Relaxed point defects in Ba2TlNbO6 (Fm-3m)

Each is one defect in a periodic cell, named by the atoms that it adds and removes. Nearby atoms may have rearranged, and its site needn't be the most stable one. Unless it was free, the lattice is the bulk crystal's, which may come from another functional.

One O vacancy (Ba12Nb6O35Tl6), relaxed in r2SCAN:
59
Lattice="8.4325 4.2163 -4.2163 4.2163 -8.4325 -4.2163 -16.8651 21.0813 4.2163" pbc="T T T"
O 8.344 -4.215 -6.448
Ba 6.391 2.131 -6.26
O 8.577 -0.034 -6.195
O 6.455 0.098 -4.309
O 2.262 4.3 -4.3
O 3.97 -6.13 -4.2
Nb 4.213 -4.232 -4.238
O 4.306 -2.201 -4.195
Tl 4.236 0.008 -4.196
O 4.128 2.231 -4.218
Tl 0.051 4.228 -4.228
Nb 4.317 4.229 -4.229
O 4.35 6.212 -4.238
O -0.157 6.426 -4.187
Nb 0.035 8.447 -4.209
O 0.145 10.411 -4.182
O 1.943 -0.112 -4.112
O 6.207 4.12 -4.12
O 1.991 8.263 -4.016
O -2.225 12.448 -4.047
O -0.246 -0.016 -2.303
Ba 2.129 -2.201 -2.232
Ba 2.213 2.248 -2.248
O -0.165 8.423 -2.199
Ba -6.259 10.526 -2.198
O -4.373 12.62 -2.21
Ba -6.132 14.878 -2.229
Ba 2.137 6.333 -2.082
Ba -2.043 6.415 -2.093
Ba -2.08 10.515 -2.117
Ba -6.258 18.909 -2.131
Ba -1.988 2.002 -2.002
O 0.11 4.222 -1.998
O -4.126 8.411 -2.015
O 0.134 12.67 -1.996
Ba -2.092 14.673 -2.024
O -4.118 16.838 -1.918
O -2.036 4.435 -0.206
O -6.252 8.639 -0.219
Tl -11.91 12.704 -0.055
O -6.194 16.958 -0.098
Tl -4.227 4.222 -0.04
O -4.413 6.457 -0.024
Tl -8.443 8.473 -0.005
Nb -4.22 8.454 0.016
O -4.107 10.431 -0.006
O -8.864 10.739 -0.008
Nb -8.331 12.626 0.023
O -8.574 14.566 0.002
Tl -8.413 16.845 -0.008
O -8.597 19.064 0.01
Nb -8.398 21.074 -0.015
O -8.334 22.999 0.027
O -10.706 16.761 0.112
O -6.501 12.473 0.176
O -8.864 12.657 1.909
O -12.846 16.889 1.976
Ba -10.519 14.881 2.201
O -12.79 21.08 2.299
